Relaxed surfaces of LuGa3 (Pm-3m)

Miller indices refer to the conventional cell with roughly a = 4.1 Å. A slab's termination, or an adsorbate's site, needn't be the most stable one. Unless it was free, the lattice is the bulk crystal's, which may come from another functional.

A (111) slab (21 Ga and 7 Lu atoms), relaxed in PBEsol:
28
Lattice="5.846 0 0 2.923 5.0628 0 0 0 29.5597" pbc="T T F"
Ga 1.408 0.813 7.482
Ga 4.438 0.813 7.482
Ga 2.923 3.437 7.482
Lu 5.846 3.375 7.703
Ga 5.846 1.644 9.969
Lu 2.923 1.688 10.049
Ga 4.347 4.241 9.969
Ga 7.345 4.241 9.969
Lu 0 0 12.409
Ga 4.397 2.539 12.386
Ga 7.295 2.539 12.386
Ga 5.846 5.049 12.386
Ga 1.461 0.844 14.78
Ga 4.384 0.844 14.78
Ga 2.923 3.375 14.78
Lu 5.846 3.375 14.78
Lu 2.923 1.688 17.151
Ga 5.846 1.702 17.174
Ga 4.397 4.212 17.174
Ga 7.295 4.212 17.174
Lu 0 0 19.511
Ga 2.923 0.043 19.591
Ga 1.499 2.51 19.591
Ga 4.347 2.51 19.591
Lu 5.846 3.375 21.857
Ga 1.515 0.875 22.078
Ga 4.331 0.875 22.078
Ga 2.923 3.313 22.078

A (211) slab (21 Ga and 7 Lu atoms), relaxed in PBEsol:
28
Lattice="5.846 0 0 0 7.1598 0 0 0 27.0531" pbc="T T F"
Ga 5.74 6.307 8.295
Ga 2.817 2.366 8.361
Lu 5.74 2.096 8.51
Ga 1.509 4.508 9.084
Ga 4.126 4.508 9.084
Lu 2.818 7.047 10.02
Ga 5.741 0.21 10.615
Ga 1.432 2.388 10.943
Ga 4.203 2.387 10.943
Ga 2.818 4.743 11.744
Lu 5.741 4.758 11.76
Ga 1.434 7.103 12.747
Ga 4.201 7.103 12.747
Lu 2.818 2.387 13.527
Ga 5.741 2.387 13.527
Ga 1.434 4.83 14.306
Ga 4.201 4.83 14.306
Ga 2.818 0.03 15.309
Lu 5.741 0.015 15.294
Ga 1.432 2.386 16.111
Ga 4.203 2.386 16.11
Ga 5.741 4.564 16.438
Lu 2.818 4.887 17.034
Ga 1.509 0.265 17.969
Ga 4.126 0.265 17.969
Lu 5.74 2.678 18.543
Ga 2.817 2.407 18.693
Ga 5.74 5.626 18.758

A (221) slab (48 Ga and 16 Lu atoms), relaxed in PBEsol:
64
Lattice="5.846 0 0 0 17.538 0 0 0 26.2633" pbc="T T F"
Ga 0 16.254 7.591
Lu 2.923 16.512 7.711
Ga 1.545 14.073 8.329
Ga 4.301 14.073 8.329
Ga 1.395 5.175 8.414
Ga 4.451 5.175 8.414
Ga 0 2.88 8.75
Ga 2.923 11.698 8.809
Lu 2.923 2.812 9.006
Lu 0 11.747 9.076
Ga 1.446 9.291 9.544
Ga 4.4 9.291 9.544
Ga 1.39 0.439 9.592
Ga 4.456 0.439 9.592
Ga 0 6.967 9.855
Lu 2.923 6.845 10.306
Ga 2.923 15.573 10.437
Lu 0 15.561 10.564
Ga 1.443 4.354 11.008
Ga 4.403 4.354 11.008
Ga 1.526 13.16 11.073
Ga 4.32 13.16 11.073
Lu 0 1.904 11.74
Ga 2.923 1.921 11.725
Ga 0 10.744 11.748
Lu 2.923 10.739 11.807
Ga 1.446 8.312 12.341
Ga 4.399 8.312 12.341
Ga 1.487 17.049 12.492
Ga 4.359 17.049 12.492
Lu 0 5.878 13.016
Ga 2.923 5.884 13.01
Lu 2.923 14.583 13.248
Ga 0 14.577 13.253
Ga 1.436 3.412 13.772
Ga 4.41 3.412 13.772
Ga 1.476 12.149 13.922
Ga 4.369 12.149 13.922
Ga 0 1.002 14.538
Lu 2.923 1.019 14.523
Lu 0 9.722 14.456
Ga 2.923 9.717 14.515
Ga 1.397 7.301 15.19
Ga 4.449 7.301 15.19
Ga 1.48 16.107 15.255
Ga 4.366 16.107 15.255
Lu 2.923 4.9 15.7
Ga 0 4.888 15.826
Lu 0 13.616 15.957
Ga 2.923 13.494 16.408
Ga 1.533 2.484 16.671
Ga 4.313 2.484 16.671
Ga 1.477 11.17 16.719
Ga 4.369 11.17 16.719
Lu 2.923 8.714 17.187
Lu 0 0.111 17.258
Ga 2.923 0.043 17.513
Ga 0 8.763 17.454
Ga 1.528 15.286 17.849
Ga 4.318 15.286 17.849
Ga 1.378 6.388 17.934
Ga 4.468 6.388 17.934
Lu 0 3.949 18.552
Ga 2.923 4.207 18.672

A (110) slab (30 Ga and 10 Lu atoms), relaxed in PBEsol:
40
Lattice="5.846 0 0 0 8.2675 0 0 0 29.855" pbc="T T F"
Ga 1.564 6.201 7.794
Ga 4.282 6.201 7.794
Ga 2.923 0.011 8.847
Ga 2.923 4.122 8.847
Lu 0 4.173 9.161
Lu 0 8.228 9.161
Ga 1.519 2.067 10.366
Ga 4.327 2.067 10.366
Ga 1.553 6.201 10.549
Ga 4.293 6.201 10.549
Lu 2.923 0.039 12.008
Ga 0 0.059 12.004
Ga 0 4.074 12.004
Lu 2.923 4.095 12.008
Ga 1.474 2.067 13.485
Ga 4.372 2.067 13.485
Ga 1.469 6.201 13.468
Ga 4.377 6.201 13.468
Lu 0 0 14.927
Ga 2.923 0 14.927
Lu 0 4.134 14.927
Ga 2.923 4.134 14.927
Ga 1.469 2.067 16.387
Ga 4.377 2.067 16.387
Ga 1.474 6.201 16.37
Ga 4.372 6.201 16.37
Lu 2.923 4.173 17.846
Lu 2.923 8.228 17.846
Ga 0 4.193 17.851
Ga 0 8.208 17.851
Ga 1.553 2.067 19.306
Ga 4.293 2.067 19.306
Ga 1.519 6.201 19.489
Ga 4.327 6.201 19.489
Lu 0 0.04 20.694
Lu 0 4.094 20.694
Ga 2.923 4.145 21.008
Ga 2.923 8.256 21.008
Ga 1.564 2.067 22.061
Ga 4.282 2.067 22.061
